Relaxed structures: I-4 ZnAl2Te4(100) on F-43m InP(100)

1 cell of ZnAl2Te4(100) on 4 of InP(100), with [010] along [001]; the film is strained by −0.5% and −2.0% in the plane and +1.3% along its normal. The learned potential PET-MAD placed the film on the substrate, for up to three pairs of terminations. DFT then relaxed up to 6 Å on each side of the interface, with the rest of the substrate held and the rest of the film rigid, and the same atoms of each slab alone.

The strained slab of I-4 ZnAl2Te4(100) alone (12 Al, 24 Te and 6 Zn atoms), relaxed in r2SCAN+rVV10:
42
Lattice="4.162 4.162 0 -8.3241 8.3241 0 0 0 32" pbc="T T F"
Te -4.065 5.292 6.641
Te -4.112 9.706 6.731
Al -1.934 9.57 8.15
Zn -2.623 5.519 8.67
Al -5.561 9.543 8.755
Te -2.007 3.219 9.817
Te 2.121 3.508 9.784
Te -6.064 7.389 10.003
Te -2.129 7.65 10.025
Al 0.058 3.353 11.435
Al 0.07 7.506 11.425
Zn -4.103 11.696 11.444
Te -4.093 5.555 12.869
Te -4.099 9.463 12.887
Te -0.048 1.283 13.043
Te 0.206 5.436 13.02
Zn -2.002 5.433 14.478
Al -6.174 9.599 14.478
Al -2.009 9.594 14.47
Te -2.018 3.22 15.93
Te 2.15 3.474 15.912
Te -6.037 7.517 16.063
Te -2.129 7.526 16.086
Al 0.072 3.35 17.513
Al 0.069 7.518 17.521
Zn -4.083 11.676 17.521
Te -4.093 5.555 18.954
Te -4.099 9.463 18.973
Te -0.048 1.283 19.128
Te 0.206 5.436 19.106
Al -2.011 9.608 20.548
Zn -2.022 5.439 20.557
Al -6.164 9.6 20.566
Te -1.887 3.229 21.986
Te 2.031 3.474 21.978
Te -6.031 7.513 22.168
Te -2.167 7.546 22.204
Al 0.109 6.908 23.231
Zn -4.148 12.305 23.314
Al 0.095 3.287 23.831
Te 0.186 1.258 25.349
Te -0.033 5.456 25.262

The interface (12 Al, 32 In, 32 P, 24 Te and 6 Zn atoms), relaxed in r2SCAN+rVV10:
106
Lattice="4.162 4.162 0 -8.3241 8.3241 0 0 0 56" pbc="T T F"
In -0.001 0.005 6.883
In -4.163 4.167 6.883
P 0.001 2.387 7.09
P 0.001 5.946 7.088
P -4.161 6.549 7.09
P -4.161 10.108 7.088
In -2.08 6.242 8.643
In 2.078 6.243 8.644
In -6.242 10.404 8.643
In -2.084 10.405 8.644
P -2.088 4.161 10.131
P 2.088 4.16 10.131
P -6.25 8.323 10.131
P -2.074 8.322 10.131
In 0 0 11.595
In -4.162 4.162 11.595
In 0 4.162 11.595
In -4.162 8.324 11.595
P 0 2.081 13.066
P -4.162 6.243 13.066
P 0 6.243 13.066
P -4.162 10.405 13.066
In -2.081 2.081 14.537
In 2.081 2.081 14.537
In -6.243 6.243 14.537
In -2.081 6.243 14.537
P -2.081 4.162 16.009
P 2.081 4.162 16.009
P -6.243 8.324 16.009
P -2.081 8.324 16.009
In 0 0 17.48
In -4.162 4.162 17.48
In 0 4.162 17.48
In -4.162 8.324 17.48
P 0 2.081 18.952
P -4.162 6.243 18.952
P 0 6.243 18.952
P -4.162 10.405 18.952
In -2.081 2.081 20.423
In 2.081 2.081 20.423
In -6.243 6.243 20.423
In -2.081 6.243 20.423
P -2.081 4.162 21.895
P 2.081 4.162 21.895
P -6.243 8.324 21.895
P -2.081 8.324 21.895
In 0 0 23.366
In -4.162 4.162 23.366
In 0 4.162 23.366
In -4.162 8.324 23.366
P 0.027 2.086 24.841
P -4.183 6.248 24.834
P -0.018 6.235 24.839
P -4.145 10.399 24.838
In -2.075 2.077 26.284
In -2.117 6.277 26.322
In -6.203 10.363 26.336
In -2.084 10.394 26.359
P -2.373 4.147 27.86
P 2.377 4.169 27.871
P -6.506 8.32 27.884
P -1.798 8.315 27.871
In 0.001 4.165 28.072
In -4.148 8.26 28.543
Te -4.089 5.878 30.469
Te -4.118 10.826 30.469
Al -6.15 6.287 31.955
Zn -2.602 6.403 32.441
Al -5.604 10.395 32.476
Te 2.094 4.36 33.538
Te -2.02 4.079 33.579
Te -6.08 8.261 33.781
Te -2.159 8.517 33.81
Zn 0.019 0.066 35.205
Al -4.101 4.202 35.191
Al 0.043 4.209 35.2
Te -4.118 6.413 36.636
Te -4.124 10.32 36.654
Te -0.073 2.14 36.81
Te 0.181 6.293 36.787
Al 2.125 2.133 38.245
Al -6.196 6.289 38.237
Zn -2.027 6.291 38.245
Te -2.043 4.077 39.697
Te 2.125 4.332 39.679
Te -6.062 8.374 39.83
Te -2.154 8.383 39.852
Al -4.118 4.214 41.288
Al 0.047 4.208 41.28
Zn -8.27 8.372 41.288
Te -4.118 6.413 42.721
Te -4.124 10.32 42.739
Te -0.073 2.14 42.895
Te 0.181 6.293 42.873
Al -6.198 6.304 44.315
Zn -2.047 6.296 44.324
Al -6.189 10.457 44.332
Te 2.006 4.331 45.745
Te -1.912 4.087 45.752
Te -6.056 8.371 45.935
Te -2.192 8.403 45.971
Al 0.084 7.766 46.998
Zn -0.011 0.676 47.081
Al 0.07 4.144 47.597
Te -0.058 6.314 49.029
Te 0.161 2.115 49.116
